Relaxed point defects in NaTi2Ag3O6 (C2/m)

Each is one defect in a periodic cell, named by the atoms that it adds and removes. Nearby atoms may have rearranged, and its site needn't be the most stable one. Unless it was free, the lattice is the bulk crystal's, which may come from another functional.

O in place of one Na atom (Ag18Na5O37Ti12, charge -2, atomic moments summing to 0.9 μB), loosely relaxed in r2SCAN:
72
Lattice="7.1322 0 -6.2366 -5.3503 9.2495 -0.0023 8.9186 0 6.2434" pbc="T T T"
Na 4.487 4.586 -6.131
O 6.507 1.083 -5.555
O 3.442 6.371 -5.183
O 5.595 2.67 -4.715
Ag 6.421 1.208 -3.205
Ag 0.911 7.561 -3.166
Ag 6.269 7.629 -3.171
Ag 3.526 3.023 -3.114
Ag 8.926 2.996 -3.124
Ag 6.305 4.649 -3.124
Ag 3.586 6.172 -3.124
Ag 3.67 9.201 -3.123
O 6.376 1.731 -1.083
O 1.103 1.821 -1.119
O 11.768 1.766 -1.063
O 3.711 2.847 -1.055
O 9.014 2.852 -1.076
O 0.611 4.575 -1.096
O 5.995 4.596 -1.072
O 11.348 4.608 -1.087
O -1.654 6.347 -1.094
O 3.72 6.355 -1.065
O 9.07 6.37 -1.109
O 1.069 7.499 -1.108
O 6.382 7.454 -1.089
O -2.052 9.22 -1.099
O 3.336 9.234 -1.085
O 8.542 9.228 -1.131
Ti 2.617 1.5 -0.068
Ti 10.716 3.062 -0.089
Ti 0.018 6.131 -0.134
Ti 8.087 7.744 -0.097
Na 10.759 -0.001 -0.021
Ti 8.025 1.515 -0.012
Ti 5.357 3.024 -0.022
Na 2.663 4.582 -0.011
Na 8.045 4.613 0.014
Ti 5.395 6.129 -0.011
Ti 10.705 6.19 -0.011
Ti -2.699 7.713 0.004
Ti 2.717 7.681 -0.01
Na -0.005 9.221 -0.011
Ti -0.061 2.977 0.147
Ti 13.499 1.553 0.16
O 4.35 1.749 1.036
O 9.647 1.725 1.018
O 4.742 4.605 1.047
O 10.095 4.616 1.027
O 1.707 6.397 0.996
O 7.006 6.37 1.021
O 9.647 7.397 1.037
O -1.013 7.455 0.994
O 4.36 7.489 1.034
O 2.058 9.225 1.036
O 1.66 2.817 1.068
O 7.01 2.832 1.057
O 12.186 2.79 1.074
O -0.445 4.736 1.066
O -3.191 9.224 1.074
O 7.447 9.222 1.076
Ag 4.503 1.583 3.107
Ag 9.803 1.585 3.086
Ag 7.155 2.996 3.146
Ag 4.482 4.608 3.099
Ag 9.811 4.563 3.089
Ag 1.805 6.202 3.058
Ag 7.132 6.195 3.082
Ag 4.474 7.653 3.109
Ag 1.78 9.245 3.09
Ag 7.149 9.212 3.109
O 7.281 2.844 5.222
O 4.63 7.428 5.157

O in place of one Ag atom (Ag17Na6O37Ti12, charge +1, atomic moments summing to 1.8 μB), loosely relaxed in r2SCAN:
72
Lattice="7.1322 0 -6.2366 -5.3503 9.2495 -0.0023 8.9186 0 6.2434" pbc="T T T"
Na 4.458 4.62 -6.202
O 6.121 1.748 -5.185
O 3.429 6.392 -5.182
Ag 8.928 0.005 -3.144
Ag 6.257 1.657 -3.12
Ag 3.598 3.001 -3.116
Ag 8.948 3.001 -3.138
Ag 0.915 4.627 -3.134
Ag 3.591 6.241 -3.117
Ag 0.909 7.623 -3.144
Ag 6.257 7.583 -3.113
O 5.614 4.65 -2.519
O 5.896 4.634 -1.218
O 8.642 0.018 -1.087
O 1.028 1.747 -1.082
O 11.745 1.786 -1.053
O 9.052 2.868 -1.076
O 0.642 4.616 -1.081
O 11.327 4.623 -1.092
O 9.054 6.39 -1.083
O 1.037 7.486 -1.082
O -2.061 9.229 -1.091
O 8.636 9.246 -1.082
O 6.364 1.785 -1.044
O 3.72 2.837 -1.046
O -1.635 6.373 -1.048
O 3.72 6.422 -1.041
O 6.361 7.477 -1.041
Ti 2.621 1.515 -0.084
Na 2.706 4.623 -0.054
Ti 2.618 7.723 -0.067
Na -0.017 9.209 -0.059
Na 10.709 0.041 -0.036
Ti 8.036 1.538 -0.014
Ti 13.403 1.554 -0.001
Ti 10.71 3.101 -0.015
Na 8.014 4.634 -0.04
Ti 10.705 6.158 -0.028
Ti -2.653 7.689 0.016
Ti 8.044 7.727 -0.012
Ti 5.309 2.936 0.119
Ti -0.004 3.138 0.068
Ti -0.014 6.092 0.051
Ti 5.308 6.321 0.12
O 2.062 0.002 1.039
O 7.392 0.012 1.036
O 9.67 1.778 1.042
O 1.676 2.862 1.041
O 4.8 4.629 0.973
O 10.089 4.629 1.045
O 1.676 6.385 1.039
O 9.675 7.475 1.037
O 4.339 1.689 1.078
O 12.348 2.848 1.064
O 7.011 2.884 1.055
O -0.599 4.62 1.058
O 7.011 6.375 1.052
O -1.018 7.481 1.062
O 4.339 7.568 1.092
O 7.42 9.242 1.051
Ag 7.134 0.009 3.097
Ag 4.464 1.562 3.142
Ag 9.83 1.633 3.099
Ag 7.167 3.038 3.13
Ag 4.519 4.622 3.073
Ag 1.816 6.242 3.091
Ag 7.166 6.208 3.126
Ag 7.157 9.232 3.104
Ag 4.463 7.685 3.153
O 7.281 2.868 5.194
O 4.606 7.475 5.189
Na 3.568 9.242 6.221

O in place of one Ag atom (Ag17Na6O37Ti12, charge -1), loosely relaxed in r2SCAN:
72
Lattice="7.1322 0 -6.2366 -5.3503 9.2495 -0.0023 8.9186 0 6.2434" pbc="T T T"
Na 4.455 4.612 -6.221
O 6.107 1.75 -5.184
O 3.429 6.376 -5.195
Ag 3.593 0.022 -3.117
Ag 6.253 1.719 -3.106
Ag 8.935 3.013 -3.118
Ag 3.71 3.148 -3.112
Ag 0.936 4.62 -3.126
Ag 3.701 6.1 -3.118
Ag 6.258 7.537 -3.103
Ag 0.94 7.636 -3.122
Ag 3.57 9.219 -3.124
O 5.691 4.608 -2.527
O 8.641 0.003 -1.062
O 1.026 1.749 -1.055
O 9.051 2.852 -1.051
O 0.664 4.61 -1.082
O 5.836 4.619 -1.079
O 11.325 4.618 -1.054
O 9.055 6.395 -1.058
O 1.032 7.483 -1.057
O -2.054 9.235 -1.066
O 8.63 9.239 -1.064
O 6.365 1.78 -1.025
O 11.722 1.761 -1.049
O 3.7 2.833 -1.003
O -1.648 6.378 -1.047
O 3.701 6.411 -1.012
O 6.364 7.464 -1.024
Ti 2.643 1.522 -0.053
Na 7.989 4.622 -0.112
Na 10.701 0.01 -0.021
Na 16.043 0.003 0.005
Ti 8.021 1.545 0.001
Ti 13.384 1.546 -0.002
Ti 10.705 3.078 0.028
Na 2.701 4.619 -0.009
Ti -0.017 6.094 0.046
Ti 10.706 6.163 -0.008
Ti -2.669 7.689 0.035
Ti 2.637 7.71 -0.029
Ti 8.03 7.702 0.025
Na -0.007 9.222 -0.029
Ti 5.312 3.014 0.081
Ti -0.009 3.13 0.072
Ti 5.312 6.228 0.052
O -0.628 4.618 1.023
O 1.655 6.37 1.049
O 7.388 0.009 1.058
O 4.331 1.706 1.078
O 9.682 1.752 1.056
O 12.341 2.842 1.056
O 1.654 2.861 1.056
O 7.025 2.88 1.067
O 4.776 4.621 1.087
O 10.062 4.624 1.054
O 7.025 6.365 1.062
O -1.021 7.481 1.056
O 4.327 7.528 1.08
O 9.685 7.485 1.055
O -3.305 9.234 1.057
O 7.408 9.24 1.067
Ag 4.459 1.543 3.136
Ag 9.847 1.607 3.122
Ag 7.17 3.036 3.135
Ag 4.495 4.614 3.139
Ag 1.798 6.214 3.11
Ag 7.167 6.212 3.132
Ag 4.472 7.683 3.141
Ag 1.77 9.24 3.114
O 7.265 2.857 5.198
O 4.589 7.489 5.194

O in place of one Ag atom (Ag17Na6O37Ti12, charge -3), loosely relaxed in r2SCAN:
72
Lattice="7.1322 0 -6.2366 -5.3503 9.2495 -0.0023 8.9186 0 6.2434" pbc="T T T"
O 6.012 1.361 -5.348
O 3.41 6.4 -5.195
O 6.857 2.896 -3.785
Ag 0.875 7.628 -3.18
Ag 8.864 0.068 -3.139
Ag 4.657 2.586 -3.135
Ag 0.868 4.597 -3.053
Ag 6.227 4.974 -3.053
Ag 3.551 6.278 -3.135
Ag 6.206 7.773 -3.139
Ag 9.015 3.075 -3.03
O 8.539 9.158 -1.157
O 8.641 0.013 -1.068
O 3.746 2.799 -1.092
O 9.026 6.32 -1.076
O -1.683 6.413 -1.09
O 3.685 6.383 -1.069
O 1.037 7.524 -1.118
O 6.319 7.458 -1.06
O -2.103 9.229 -1.12
O 11.63 1.736 -1.048
O 6.386 1.792 -0.974
O 0.61 4.619 -1.005
O 5.96 4.62 -0.981
O 11.302 4.57 -1.007
O 0.975 1.768 -0.944
O 9.052 2.855 -0.936
Na 5.331 0.005 -0.111
Ti 2.637 1.588 -0.076
Na 2.67 4.604 -0.121
Ti -0.016 6.099 -0.09
Ti 13.385 1.523 -0.045
Ti 7.976 1.574 -0.026
Ti 5.345 3.025 0.043
Na 13.324 4.644 -0.003
Ti 5.315 6.118 0.026
Ti 10.676 6.121 -0.031
Ti -2.665 7.739 0.035
Ti 2.635 7.716 -0.03
Ti 7.967 7.701 -0.017
Na 5.296 9.228 -0.005
Na 8.027 4.603 0.053
Ti 10.732 3.005 0.166
Ti -0.094 2.963 0.607
O 2.016 0.005 1.035
O 1.833 2.917 1.047
O -0.787 4.822 1.032
O 6.974 6.338 1.045
O 1.637 6.387 1.008
O 9.637 7.454 1.009
O -1.04 7.578 1.011
O 7.303 9.147 1.029
O 2.023 9.233 1.033
O 4.35 1.709 1.062
O 12.372 2.771 1.108
O 4.665 4.617 1.102
O 10.09 4.618 1.135
O 4.29 7.479 1.051
O 9.684 1.724 1.163
O 7.005 2.875 1.162
Ag 4.407 1.593 3.126
Ag 1.774 6.205 3.079
Ag 7.105 6.199 3.106
Ag 4.43 7.622 3.107
Ag 1.729 9.238 3.058
Ag 7.051 9.193 3.072
Ag 9.785 1.635 3.238
Ag 7.15 3.046 3.245
Ag 4.419 4.582 3.162
O 4.572 7.414 5.156
O 7.212 2.912 5.324
Na 3.557 9.155 6.054

O in place of one Ag atom (Ag17Na6O37Ti12, charge -2, atomic moments summing to 0.9 μB), loosely relaxed in r2SCAN:
72
Lattice="7.1322 0 -6.2366 -5.3503 9.2495 -0.0023 8.9186 0 6.2434" pbc="T T T"
O 6.078 1.414 -5.304
O 3.433 6.387 -5.189
O 6.723 2.856 -3.813
Ag 0.893 7.614 -3.171
Ag 8.9 0.025 -3.119
Ag 3.683 2.965 -3.112
Ag 0.913 4.575 -3.052
Ag 6.167 4.821 -3.082
Ag 3.545 6.229 -3.125
Ag 6.227 7.7 -3.143
Ag 8.967 3.035 -3.048
O 8.653 0.002 -1.058
O 9.046 6.332 -1.071
O -1.655 6.402 -1.086
O 3.693 6.371 -1.059
O 6.348 7.449 -1.069
O 1.046 7.502 -1.106
O -2.095 9.236 -1.102
O 8.579 9.183 -1.125
O 11.68 1.749 -1.049
O 0.991 1.766 -0.963
O 6.395 1.786 -0.977
O 3.72 2.849 -1.048
O 9.055 2.854 -0.963
O 0.616 4.596 -0.993
O 5.976 4.609 -1.017
O 11.31 4.58 -1.032
Ti 0.009 6.124 -0.115
Na -0.011 9.247 -0.11
Ti 13.413 1.506 -0.016
Ti 2.637 1.566 -0.046
Ti 7.977 1.555 -0.022
Ti 5.382 3.02 0.035
Na 2.675 4.614 -0.031
Na 8.036 4.608 0.046
Ti 5.332 6.117 0.005
Ti 10.693 6.12 -0.028
Ti -2.658 7.73 0.043
Ti 2.665 7.712 0.002
Ti 7.993 7.692 -0.004
Na 5.328 9.225 -0.016
Ti 10.711 3.015 0.095
Ti -0.089 2.997 0.463
O 6.992 6.35 1.043
O 1.644 6.396 1.024
O -1.023 7.547 1.015
O 4.312 7.478 1.05
O 9.657 7.454 1.018
O 2.033 9.234 1.046
O 7.342 9.17 1.037
O 4.355 1.72 1.051
O 9.699 1.731 1.129
O 12.392 2.811 1.076
O 1.782 2.9 1.057
O 4.713 4.623 1.094
O 10.108 4.61 1.12
O -0.721 4.784 1.062
O -3.315 9.248 1.054
O 7.022 2.878 1.156
Ag 4.437 1.595 3.119
Ag 4.432 4.588 3.143
Ag 1.766 6.201 3.091
Ag 7.121 6.202 3.104
Ag 4.451 7.621 3.113
Ag 1.746 9.238 3.078
Ag 7.077 9.216 3.086
Ag 9.795 1.618 3.209
Ag 7.169 3.051 3.236
O 4.596 7.419 5.167
O 7.255 2.897 5.317
Na 3.58 9.16 6.086
Na 6.219 4.642 6.223

O in place of one Ti atom (Ag18Na6O37Ti11, charge -2), loosely relaxed in r2SCAN:
72
Lattice="7.1322 0 -6.2366 -5.3503 9.2495 -0.0023 8.9186 0 6.2434" pbc="T T T"
Na 7.111 0.095 -6.087
O 3.444 6.342 -5.202
O 5.763 1.493 -4.954
Ag 8.736 3.009 -3.161
Ag 8.934 0.012 -3.096
Ag 3.563 3.03 -3.134
Ag 6.238 4.67 -3.109
Ag 3.555 6.217 -3.131
Ag 0.881 7.711 -3.117
Ag 6.248 7.662 -3.118
Ag 6.139 1.533 -3.006
O 0.672 5.002 -1.29
O 3.76 2.819 -1.064
O 9.003 2.883 -1.077
O 5.978 4.61 -1.067
O 11.356 4.636 -1.1
O -1.713 6.409 -1.051
O 3.699 6.415 -1.067
O 9.046 6.363 -1.092
O 6.341 7.451 -1.056
O -1.985 9.23 -1.088
O 8.685 0.057 -1.042
O 1.137 1.696 -0.951
O 11.585 1.713 -1.018
O 6.381 1.75 -0.993
O 1.067 7.671 -1.043
O 8.639 9.182 -1.039
Na 2.591 4.591 -0.185
Ti 10.672 6.182 -0.087
Na 10.653 0 0.029
Ti 2.91 1.397 0.01
Ti 8.061 1.56 0.021
Ti 13.422 1.567 0.012
O 0.621 2.687 0.023
Ti 5.397 3.144 -0.021
Ti 10.719 3.09 -0.041
Na -2.538 4.538 0.014
Na 8.03 4.639 -0.035
Ti 0.009 6.078 -0.024
Ti 5.324 6.201 0.041
Ti 2.637 7.717 -0.032
Ti 7.992 7.731 0.045
Na 5.428 0 0.091
Ti -2.658 7.63 0.076
O 1.776 2.826 0.945
O 4.646 4.613 1.028
O 10.054 4.662 0.983
O 1.718 6.399 1.018
O -1.037 7.597 1.05
O 7.234 9.11 1.042
O 2.078 0.002 1.083
O 7.462 0.027 1.109
O 4.387 1.732 1.105
O 9.655 1.829 1.092
O 7.002 2.924 1.057
O 12.281 2.9 1.052
O 6.983 6.305 1.05
O 4.358 7.484 1.077
O 9.656 7.469 1.051
O -0.599 4.858 1.154
Ag 9.795 4.758 2.992
Ag 7.066 3.022 3.118
Ag 4.429 4.619 3.085
Ag 1.785 6.222 3.079
Ag 7.114 6.193 3.128
Ag 4.453 7.68 3.146
Ag 7.068 9.213 3.088
Ag 4.427 1.586 3.172
Ag 9.746 1.826 3.188
Ag 1.811 9.245 3.156
O 7.049 2.734 5.108
O 4.557 7.563 5.216

O in place of one Ti atom (Ag18Na6O37Ti11, charge -4), loosely relaxed in r2SCAN:
72
Lattice="7.1322 0 -6.2366 -5.3503 9.2495 -0.0023 8.9186 0 6.2434" pbc="T T T"
Na 7.069 0.101 -6.097
O 3.415 6.394 -5.185
O 5.802 1.575 -5.016
Ag 8.899 0.049 -3.115
Ag 6.18 1.612 -3.062
Ag 3.532 3.034 -3.109
Ag 6.246 4.662 -3.076
Ag 3.545 6.236 -3.127
Ag 0.873 7.714 -3.095
Ag 6.225 7.669 -3.123
Ag 8.963 3.103 -2.988
O 1.155 1.131 -1.356
O 0.646 4.973 -1.232
O 8.661 0.054 -1.059
O 11.35 4.65 -1.063
O 3.669 6.398 -1.056
O 6.338 7.468 -1.057
O 11.555 1.728 -1.045
O 6.381 1.784 -1.04
O 3.703 2.866 -1.047
O 8.953 2.968 -0.981
O 5.958 4.628 -1.047
O -1.717 6.394 -1.036
O 9.036 6.386 -1.038
O 1.057 7.649 -1.034
O -1.927 9.204 -1.035
O 8.61 9.204 -1.04
O 0.906 2.292 -0.481
Na 2.527 4.59 -0.073
Na 5.38 0.018 0.008
Ti 8.008 1.572 -0.015
Ti 13.413 1.597 0.004
Ti 10.719 3.102 -0.044
Na -2.564 4.577 0.046
Na 8.002 4.668 0.034
Ti -0.023 6.08 0.005
Ti 5.32 6.157 -0.003
Ti 10.711 6.201 -0.004
Ti 2.625 7.722 -0.003
Ti -2.618 7.781 -0.011
Na 5.304 9.236 -0.007
Ti 2.58 1.65 0.087
Ti 5.31 3.066 0.058
Ti 7.981 7.742 0.051
O 4.49 1.698 1.048
O 9.664 1.782 0.987
O 10.053 4.651 1.036
O 2.005 0.036 1.073
O 7.424 0.042 1.093
O 7.018 2.916 1.054
O 12.271 2.905 1.066
O 4.696 4.634 1.056
O 6.962 6.347 1.067
O 1.69 6.433 1.059
O 4.33 7.487 1.059
O 9.642 7.498 1.08
O -1.051 7.618 1.056
O 7.244 9.147 1.064
O -0.639 4.878 1.185
O 2.254 2.944 1.345
Ag 9.829 1.545 2.958
Ag 7.126 0.005 3.149
Ag 4.455 1.566 3.12
Ag 7.099 3.029 3.106
Ag 4.448 4.626 3.113
Ag 9.785 4.698 3.055
Ag 1.771 6.223 3.129
Ag 7.101 6.208 3.143
Ag 4.445 7.668 3.132
Ag 7.111 9.23 3.139
O 6.962 2.789 5.088
O 4.549 7.518 5.202

O in place of one Ti atom (Ag18Na6O37Ti11, charge -1, atomic moments summing to 0.9 μB), loosely relaxed in r2SCAN:
72
Lattice="7.1322 0 -6.2366 -5.3503 9.2495 -0.0023 8.9186 0 6.2434" pbc="T T T"
Na 7.111 0.043 -6.116
O 3.451 6.347 -5.196
O 5.843 1.526 -5.008
Ag 8.716 3.02 -3.153
Ag 8.935 0.013 -3.102
Ag 3.548 3.032 -3.133
Ag 6.23 4.683 -3.1
Ag 3.57 6.225 -3.126
Ag 0.893 7.691 -3.119
Ag 6.252 7.665 -3.112
Ag 6.128 1.543 -3.035
O 0.665 4.935 -1.251
O 3.731 2.819 -1.062
O 9.012 2.882 -1.074
O 5.974 4.612 -1.062
O 11.355 4.628 -1.09
O -1.701 6.409 -1.051
O 3.709 6.418 -1.063
O 9.051 6.363 -1.085
O 1.066 7.631 -1.052
O -1.995 9.241 -1.098
O 8.641 9.185 -1.052
O 8.684 0.052 -1.049
O 11.595 1.712 -1.021
O 6.373 1.755 -1.017
O 6.352 7.458 -1.045
O 1.073 1.718 -0.927
Na 2.616 4.608 -0.174
Ti 10.68 6.172 -0.081
Ti 2.911 1.393 0.007
Ti 8.056 1.556 0.009
Ti 13.411 1.566 -0.021
O 0.587 2.71 0.025
Ti 5.394 3.146 -0.024
Ti 10.715 3.086 -0.026
Na -2.544 4.54 0.009
Na 8.032 4.638 -0.027
Ti 0.007 6.083 -0.004
Ti 2.645 7.717 -0.033
Ti 8.005 7.723 0.034
Na 10.666 0.004 0.051
Ti 5.329 6.204 0.05
Ti -2.656 7.623 0.076
Na 0.076 9.241 0.063
O 1.718 2.852 0.934
O 6.993 2.915 1.049
O 4.652 4.609 1.036
O 10.066 4.655 1.006
O 1.714 6.4 1.022
O 2.068 0.02 1.073
O 7.456 0.027 1.094
O 4.376 1.727 1.102
O 9.649 1.827 1.096
O 12.301 2.881 1.053
O 6.99 6.318 1.059
O 4.355 7.484 1.08
O 9.662 7.461 1.053
O -1.039 7.602 1.053
O 7.285 9.144 1.051
O -0.607 4.864 1.164
Ag 9.804 4.761 3.021
Ag 7.046 3.011 3.108
Ag 4.426 4.617 3.093
Ag 1.79 6.225 3.083
Ag 7.118 6.205 3.133
Ag 4.453 7.671 3.148
Ag 1.807 9.236 3.14
Ag 7.105 9.21 3.087
Ag 4.408 1.594 3.171
Ag 9.724 1.841 3.191
O 7.057 2.735 5.097
O 4.568 7.549 5.215

O in place of one Ti atom (Ag18Na6O37Ti11, charge -3, atomic moments summing to 0.9 μB), loosely relaxed in r2SCAN:
72
Lattice="7.1322 0 -6.2366 -5.3503 9.2495 -0.0023 8.9186 0 6.2434" pbc="T T T"
Na 7.055 0.03 -6.044
O 3.418 6.406 -5.189
O 5.85 1.578 -5.032
Ag 8.9 0.038 -3.12
Ag 6.183 1.6 -3.065
Ag 3.543 3.033 -3.128
Ag 6.239 4.671 -3.071
Ag 3.542 6.241 -3.125
Ag 0.865 7.707 -3.086
Ag 6.223 7.67 -3.114
Ag 8.936 3.079 -2.992
O 1.065 1.212 -1.249
O 0.66 4.988 -1.225
O 8.662 0.054 -1.059
O 11.578 1.738 -1.057
O 3.723 2.864 -1.07
O 11.353 4.646 -1.068
O 6.337 7.452 -1.051
O 6.384 1.779 -1.037
O 8.969 2.955 -0.981
O 5.959 4.62 -1.039
O -1.715 6.411 -1.034
O 3.667 6.402 -1.049
O 9.037 6.371 -1.041
O 1.047 7.662 -1.023
O -1.958 9.227 -1.045
O 8.616 9.19 -1.036
O 1.006 2.516 -0.652
Na 2.536 4.585 -0.052
Na 5.366 0.032 0.024
Ti 2.66 1.615 0.034
Ti 8.022 1.557 -0.003
Ti 13.442 1.594 -0.002
Ti 5.346 3.093 0.023
Ti 10.729 3.091 -0.036
Na -2.559 4.578 0.036
Na 8.011 4.657 0.046
Ti -0.024 6.091 0.014
Ti 5.31 6.174 0.026
Ti 10.703 6.188 -0.018
Ti 2.619 7.721 -0.014
Ti -2.629 7.765 0.01
Na 5.322 9.238 -0.032
Ti 7.977 7.732 0.058
O 4.413 1.73 1.034
O 9.676 1.768 1.009
O 10.071 4.641 1.036
O 7.426 0.044 1.101
O 2.007 0.057 1.059
O 7.001 2.903 1.06
O 12.291 2.892 1.06
O 4.665 4.623 1.055
O 6.956 6.335 1.075
O 1.693 6.435 1.063
O 4.339 7.497 1.067
O 9.627 7.461 1.092
O -1.06 7.632 1.063
O 7.257 9.146 1.067
O -0.637 4.887 1.191
O 2.091 2.844 1.312
Ag 9.827 1.475 2.99
Ag 4.446 1.579 3.112
Ag 7.096 3.023 3.108
Ag 4.447 4.627 3.113
Ag 9.795 4.717 3.053
Ag 1.77 6.233 3.129
Ag 7.104 6.207 3.149
Ag 4.44 7.655 3.137
Ag 7.116 9.227 3.133
Ag 1.766 9.247 3.151
O 7.002 2.783 5.088
O 4.539 7.54 5.206

Na in place of one O atom (Ag18Na7O35Ti12, charge +1), loosely relaxed in r2SCAN:
72
Lattice="7.1322 0 -6.2366 -5.3503 9.2495 -0.0023 8.9186 0 6.2434" pbc="T T T"
Na 4.412 4.662 -6.21
Na 1.709 9.239 -6.129
O 3.444 6.429 -5.161
O 6.091 1.826 -5.13
Ag 1.083 7.385 -3.198
Ag 9.018 0.085 -3.112
Ag 6.382 1.86 -3.112
Ag 9.042 3.041 -3.117
Ag 0.905 4.557 -3.082
Ag 6.273 4.78 -3.127
Ag 3.672 6.239 -3.095
Ag 6.239 7.897 -3.087
Ag 3.594 2.984 -2.935
Na -0.091 9.164 -1.594
O 3.161 0.031 -1.123
O 8.6 0.009 -1.067
O 0.856 1.732 -1.072
O 6.093 4.689 -1.069
O -1.649 6.433 -1.07
O 9.029 6.384 -1.058
O 1.083 7.431 -1.103
O 14.008 0.033 -0.976
O 6.33 1.739 -1.018
O 9.037 2.885 -1.014
O 0.609 4.622 -1.04
O 11.303 4.623 -1.042
O 3.736 6.392 -1.02
O 6.365 7.484 -1.009
O 11.735 1.84 -0.918
O 3.757 2.734 -0.774
Na 10.681 0.031 -0.079
Ti 2.396 1.525 -0.113
Ti 5.492 3.278 -0.099
Ti 8.06 1.541 -0.007
Ti -0.011 6.204 -0.022
Ti 10.684 6.168 -0.033
Ti -2.696 7.712 0.037
Ti 2.678 7.717 0.01
Ti 8.019 7.74 -0.008
Ti 13.313 1.572 0.077
Ti 10.72 3.103 0.08
Ti -0.113 3.164 0.051
Na 2.674 4.63 0.06
Na 8.089 4.653 0.112
Ti 5.365 6.26 0.098
Na 5.302 0.285 0.886
O 2.025 0.04 1.026
O 1.598 2.863 1.027
O -1.018 7.547 1.003
O 9.652 7.464 1.04
O 12.686 0.002 1.064
O 9.66 1.763 1.068
O 6.961 2.856 1.051
O 4.749 4.63 1.053
O -0.675 4.701 1.063
O 10.118 4.659 1.125
O 1.632 6.421 1.059
O 7.01 6.39 1.095
O 4.337 7.527 1.087
O 2.118 9.248 1.096
O 12.345 2.899 1.22
Ag 12.068 0.007 3.013
Ag 4.393 1.594 3.073
Ag 9.654 1.615 3.11
Ag 4.458 4.543 3.128
Ag 7.131 6.23 3.137
Ag 1.745 6.258 3.119
Ag 7.113 0.039 3.186
Ag 6.996 3.005 3.155
Ag 4.363 7.607 3.162
O 7.211 2.91 5.237
O 4.555 7.493 5.211

Na in place of one O atom (Ag18Na7O35Ti12, charge +3), loosely relaxed in r2SCAN:
72
Lattice="7.1322 0 -6.2366 -5.3503 9.2495 -0.0023 8.9186 0 6.2434" pbc="T T T"
Na 4.46 4.56 -6.139
O 6.148 1.631 -5.19
O 3.445 6.605 -5.179
Na 2.341 9.247 -4.707
Ag 3.568 3.128 -3.181
Ag 6.394 7.425 -3.186
Ag 6.094 1.663 -3.073
Ag 8.928 2.88 -3.132
Ag 0.949 4.632 -3.084
Ag 6.283 4.558 -3.091
Ag 3.575 6.362 -3.13
Ag 0.759 7.558 -3.074
Ag -1.846 9.241 -3.01
Ag 4.444 9.236 -2.766
O 13.788 0.01 -1.121
O 1.077 1.777 -1.138
O 11.71 1.802 -1.088
O 9.038 2.876 -1.079
O 3.725 3.041 -1.117
O 6.001 4.631 -1.054
O -1.607 6.161 -1.135
O 3.676 6.399 -1.074
O 6.354 7.497 -1.098
O 8.586 0.007 -1.05
O 6.344 1.794 -1.021
O 0.703 4.561 -1.009
O 11.33 4.665 -1.042
O 9.096 6.465 -1.02
O 0.988 7.438 -1.02
O -2.163 9.227 -0.824
Ti 2.797 1.765 -0.242
Ti -2.549 7.438 -0.249
Ti 5.341 6.192 -0.083
Ti 8.008 1.545 -0.03
Ti 13.352 1.509 0.039
Ti -0.01 3.024 0.007
Ti 10.69 3.101 -0.049
Na 8.064 4.661 -0.022
Ti 10.688 6.179 0.026
Ti 2.667 7.739 0.001
Na 10.708 0.023 0.137
Ti 5.448 3.163 0.099
Na 2.712 4.648 0.136
Ti 0.114 6.073 0.056
Ti 8.011 7.739 0.051
Na -0.021 9.234 0.051
O 4.302 1.806 0.999
O 9.656 1.81 1.016
O 12.33 2.829 1.037
O 7.001 6.414 1.006
O -1.055 7.392 0.994
O 4.308 7.491 1.012
O 7.375 0.015 1.052
O 12.756 0.005 1.14
O 1.663 2.591 1.065
O 7.035 2.909 1.09
O -0.562 4.527 1.102
O 4.762 4.669 1.089
O 10.131 4.684 1.091
O 1.668 6.371 1.102
O 9.72 7.611 1.056
Ag 6.923 0.013 3.05
Ag 9.866 1.69 3.039
Ag 7.15 6.107 3.032
Ag 4.542 7.569 3.038
Ag 4.609 1.828 3.06
Ag 4.484 4.675 3.144
Ag 7.218 3.054 3.162
Ag 1.865 6.217 3.163
O 4.663 7.425 5.1
O 7.304 2.813 5.228
Na 3.445 9.217 5.192

Na in place of one O atom (Ag18Na7O35Ti12, charge -1), loosely relaxed in r2SCAN:
72
Lattice="7.1322 0 -6.2366 -5.3503 9.2495 -0.0023 8.9186 0 6.2434" pbc="T T T"
Na 7.557 -0.001 -5.165
O 6.168 1.725 -5.249
O 3.477 6.337 -5.203
Ag 3.713 3.021 -3.161
Ag 6.126 7.739 -3.154
Ag 6.174 1.44 -3.07
Ag 8.875 2.885 -3.099
Ag 6.289 4.612 -3.128
Ag 0.977 4.686 -3.122
Ag 3.534 6.367 -3.102
Ag 0.825 7.812 -3.077
Ag 3.738 9.245 -3.022
Ag -1.715 9.247 -2.864
O 11.751 1.767 -1.063
O 1.071 1.899 -1.124
O 3.757 3.037 -1.087
O 0.697 4.637 -1.067
O 11.337 4.577 -1.085
O 6.041 4.652 -1.083
O -1.594 6.221 -1.099
O 9.072 6.358 -1.064
O 6.411 7.476 -1.06
O 8.618 9.245 -1.135
O 6.43 1.817 -0.985
O 9.048 2.865 -1.032
O 3.708 6.397 -1.029
O 1.079 7.457 -0.983
O 8.686 0.007 -0.849
Na 5.285 0.006 -0.06
Ti 2.74 1.821 -0.072
Ti 10.728 3.048 -0.071
Ti 5.385 6.191 -0.059
Ti -2.619 7.418 -0.068
Na 10.744 0.001 0.026
Ti 13.392 1.489 0.041
Ti -0.037 3.101 -0.048
Ti 5.455 3.138 0.025
Na 13.383 4.543 0.011
Na 8.067 4.625 0.005
Ti 0.114 6.143 0.013
Ti 10.662 6.118 -0.019
Ti 8.042 7.73 0.022
Ti 8.036 1.53 0.07
Na 2.733 4.698 0.054
Ti 2.702 7.745 0.064
O -2.856 9.243 0.135
O 4.369 1.83 0.964
O 9.715 1.774 1.043
O 12.396 2.837 1.039
O 1.702 2.882 1.042
O 7.068 6.385 1.031
O -0.993 7.417 0.967
O 4.379 7.489 1.041
O 9.743 7.503 0.993
O 7.436 9.239 1.015
O 7.274 0.01 1.095
O 7.05 2.93 1.113
O -0.594 4.579 1.061
O 10.119 4.627 1.063
O 4.794 4.665 1.066
O 1.687 6.349 1.122
Ag 10.097 1.739 3.043
Ag 4.738 7.495 3.046
Ag 6.845 0.004 3.059
Ag 4.344 1.506 3.078
Ag 7.169 3.06 3.141
Ag 4.497 4.567 3.106
Ag 1.798 6.193 3.147
Ag 7.276 6.226 3.071
Na 3.635 9.232 4.86
O 4.64 7.316 5.115
O 7.294 2.873 5.17
